Relaxed surfaces of Pt4Y4O13 (Imm2)

Miller indices refer to the conventional cell with roughly a = 7.3 Å, b = 7.0 Å, c = 10.2 Å. A slab's termination, or an adsorbate's site, needn't be the most stable one. Unless it was free, the lattice is the bulk crystal's, which may come from another functional.

A (011) slab (26 O, 8 Pt and 8 Y atoms), relaxed in r2SCAN with the first 19 atoms held:
42
Lattice="7.1788 0 0 -3.5088 6.2629 0 0 0 25.4924" pbc="T T F"
O 0.295 2.257 10.878
O 1.845 4.903 10.878
O -1.257 4.943 11.046
Pt 2.146 2.949 11.319
Y -3.319 6.152 11.505
Pt -1.5 3.024 11.566
Pt 0.299 6.093 11.566
O 2.298 1.055 11.991
O 3.873 3.743 11.991
O 5.382 1.053 12.071
O 1.741 3.187 13.421
O -1.322 3.205 13.619
O 0.228 5.85 13.619
O -3.226 6.097 13.719
Y 2.026 1.04 14.331
Y 3.753 3.987 14.331
Y 5.647 0.897 14.423
Pt 0.199 4.09 14.622
O 3.868 1.94 15.106
O 5.206 1.156 7.762
O 2.063 1.257 8.013
O 3.582 3.849 8.013
O 0.158 4.114 7.963
Y 0.011 2.028 8.54
Y 1.906 5.263 8.54
Y -1.616 5.154 8.658
Pt 3.697 2.04 8.809
O -3.42 6.211 9.358
O 3.725 0.19 9.634
O 5.325 2.92 9.634
O 0.26 2.238 15.353
O 1.844 4.942 15.353
O 1.928 0.683 16.66
O 4.017 4.247 16.66
O 5.95 0.72 16.821
Pt -1.311 4.975 17.145
Pt 0.362 1.922 17.294
Y 3.922 1.909 17.285
Pt 2.17 5.008 17.294
O -1.153 3.089 17.797
O 1.922 3.081 17.801
O 0.412 5.759 17.797

A (010) slab (39 O, 12 Pt and 12 Y atoms), relaxed in r2SCAN:
63
Lattice="7.259 0 0 0 10.2266 0 0 0 25.96" pbc="T T F"
O 1.593 2.534 7.789
O 5.666 2.534 7.789
Y 3.629 1.289 7.89
O 1.52 0.044 8.126
O 5.739 0.044 8.126
Pt 0 1.351 8.208
Y 1.902 4.01 9.416
Y 5.357 4.01 9.416
O 3.629 5.438 9.372
O 3.629 2.552 9.54
O 0 5 9.485
O 0 8.107 9.55
Pt 1.783 8.96 9.541
Pt 5.476 8.96 9.541
O 3.629 9.84 9.486
O 1.566 10.225 11.01
O 5.693 10.225 11.01
Pt 0 1.253 11.05
Y 0 6.356 11.147
O 2.087 7.621 11.113
O 5.172 7.621 11.113
Y 3.629 1.304 11.26
O 1.506 2.541 11.327
O 5.753 2.541 11.327
Pt 3.629 6.326 11.418
O 2.07 5.078 11.539
O 5.189 5.078 11.539
O 0 0.506 12.98
O 3.629 2.865 12.98
Pt 1.767 3.76 12.98
Pt 5.492 3.76 12.98
O 0 4.681 12.98
O 0 7.662 12.98
Y 1.779 8.881 12.98
Y 5.48 8.881 12.98
O 3.629 10.109 12.98
O 2.07 5.078 14.421
O 5.189 5.078 14.421
Pt 3.629 6.326 14.542
O 1.506 2.541 14.633
O 5.753 2.541 14.633
Y 3.629 1.304 14.7
Y 0 6.356 14.813
O 2.087 7.621 14.847
O 5.172 7.621 14.847
Pt 0 1.253 14.91
O 1.566 10.225 14.95
O 5.693 10.225 14.95
O 3.629 2.552 16.42
O 0 8.107 16.41
Pt 1.783 8.96 16.419
Pt 5.476 8.96 16.419
Y 1.902 4.01 16.544
Y 5.357 4.01 16.544
O 0 5 16.475
O 3.629 9.84 16.474
O 3.629 5.438 16.588
O 1.52 0.044 17.834
O 5.739 0.044 17.834
Pt 0 1.351 17.752
Y 3.629 1.289 18.07
O 1.593 2.534 18.171
O 5.666 2.534 18.171

A (011) slab (26 O, 8 Pt and 8 Y atoms), relaxed in r2SCAN with the first 18 atoms held:
42
Lattice="7.1788 0 0 -3.5088 6.2629 0 0 0 25.585" pbc="T T F"
O 0.177 4.103 10.491
Y -0.023 1.993 11.103
Y 1.921 5.309 11.103
Y -1.637 5.166 11.195
Pt 3.602 2.096 11.394
O -3.416 6.209 11.878
O 3.696 0.236 12.164
O 5.271 2.923 12.164
O 0.295 2.257 13.421
O 1.845 4.903 13.421
O -1.257 4.943 13.589
Pt 2.146 2.949 13.862
Y -3.319 6.152 14.048
Pt -1.5 3.024 14.109
Pt 0.299 6.093 14.109
O 2.298 1.055 14.534
O 3.873 3.743 14.534
O 5.382 1.053 14.615
O 3.726 0.216 7.697
O 5.303 2.907 7.697
O 2.281 2.87 7.871
Pt 5.531 0.965 8.151
Y 0.243 4.064 8.269
Pt 2.056 0.962 8.394
Pt 3.835 3.999 8.394
O 0.157 1.727 8.758
O 2.24 5.282 8.758
O -1.756 5.236 8.887
O 5.125 1.204 10.229
O 2.05 1.251 10.456
O 3.58 3.863 10.456
O 1.793 3.156 15.918
O -1.274 3.228 16.132
O 0.231 5.797 16.132
O -3.15 6.053 16.264
Y 2.034 1.094 16.865
Y 3.709 3.954 16.865
Pt 0.378 3.985 16.992
Y 5.653 0.894 17.072
O 3.848 1.952 17.68
O 0.318 2.117 17.839
O 1.979 4.95 17.839

A (101) slab (26 O, 8 Pt and 8 Y atoms), relaxed in r2SCAN with the first 17 atoms held:
42
Lattice="6.9903 0 0 3.4951 6.2705 0 0 0 25.6949" pbc="T T F"
Y 3.495 4.147 10.968
Y 1.728 1.059 11.133
Y 5.262 1.059 11.133
Pt 6.99 4.239 11.209
O 3.495 2.151 11.908
O 6.99 2.457 12.126
O 5.33 5.083 12.109
O 8.651 5.083 12.109
O 1.435 0.912 13.569
O 5.555 0.912 13.569
Y 3.495 1.922 14.103
Pt 6.99 2.18 14.11
Pt 4.99 5.239 14.1
Pt 8.99 5.239 14.1
O 5.33 3.308 14.609
O 8.651 3.308 14.609
O 6.99 5.89 14.562
O 5.598 5.258 7.55
O 8.382 5.258 7.55
Pt 3.495 0.312 8.017
Y 3.495 6.223 8.137
Pt 5.607 3.447 8.26
Pt 8.373 3.447 8.26
O 1.761 1.406 8.554
O 5.229 1.406 8.554
O 3.495 3.988 8.637
O 5.55 3.273 10.222
O 8.43 3.273 10.222
O 6.99 6.059 10.317
O 3.495 6.269 10.282
O 6.99 1.849 16.079
O 4.93 5.408 16.065
O 9.05 5.408 16.065
O 3.495 2.044 16.282
Pt 6.99 0.052 17.096
Y 5.23 3.175 17.087
Y 8.751 3.175 17.087
Y 6.99 6.25 17.081
O 6.99 4.205 17.758
O 1.536 0.93 17.966
O 5.454 0.93 17.966
O 3.495 4.492 17.958

A (112) slab (39 O, 12 Pt and 12 Y atoms), relaxed in r2SCAN with the first 21 atoms held:
63
Lattice="7.1788 0 0 -0.2667 10.074 0 0 0 24.6999" pbc="T T F"
O 5.438 7.42 11.238
O 4.881 4.853 11.287
O 1.797 4.898 11.354
O 1.322 7.548 11.39
Y 3.426 8.597 11.525
Pt 3.371 3.606 11.64
Y 6.989 3.619 11.556
Pt -0.199 8.848 11.704
O 1.825 2.236 11.758
O 4.927 2.366 11.872
O 5.312 9.968 11.861
Pt 1.524 0.888 13.239
Y 5.153 6.182 13.213
O 3.375 0.068 13.273
O 6.976 1.923 13.335
O 3.311 7.363 13.333
Pt 5.17 1.09 13.398
O 6.896 4.843 13.403
Y 1.531 6.117 13.37
O 6.886 7.765 13.401
O 3.442 4.583 13.462
O 1.981 2.691 7.701
O 1.237 9.835 7.759
O 5.186 2.967 7.919
O 5.142 9.847 7.884
Y 0.04 3.783 8
O 5.33 7.311 8.138
Y 3.2 8.665 8.064
Pt 6.775 8.667 8.248
Pt 3.517 4.001 8.33
O 1.931 5.109 8.279
O 1.137 7.458 8.308
Y 1.752 1.24 9.395
Y 5.309 1.206 9.529
Pt 5.012 6.008 9.622
O -0.051 2.463 9.689
O 6.874 5.218 9.683
O 3.29 7.065 9.731
O 3.517 2.77 9.834
Pt 1.479 6.246 9.804
O 3.201 9.954 9.799
O -0.201 9.781 9.916
O 1.988 2.258 14.854
O 1.079 9.836 14.89
O 5.19 9.861 14.929
O 4.965 2.41 14.969
Y 7.078 3.391 15.168
Pt 3.411 3.616 15.315
Y 3.216 8.572 15.282
Pt 6.751 8.614 15.255
O 1.78 4.746 15.382
O 5.194 7.254 15.395
O 1.135 7.405 15.445
Pt 4.777 5.735 16.595
O 6.623 5.082 16.688
Y 1.65 1 16.826
Pt 1.23 5.979 16.811
Y 5.239 1.041 16.869
O 3.075 6.679 16.859
O 7.058 2.246 16.964
O 6.747 9.546 17.036
O 3.185 9.855 16.985
O 3.416 2.641 17.066
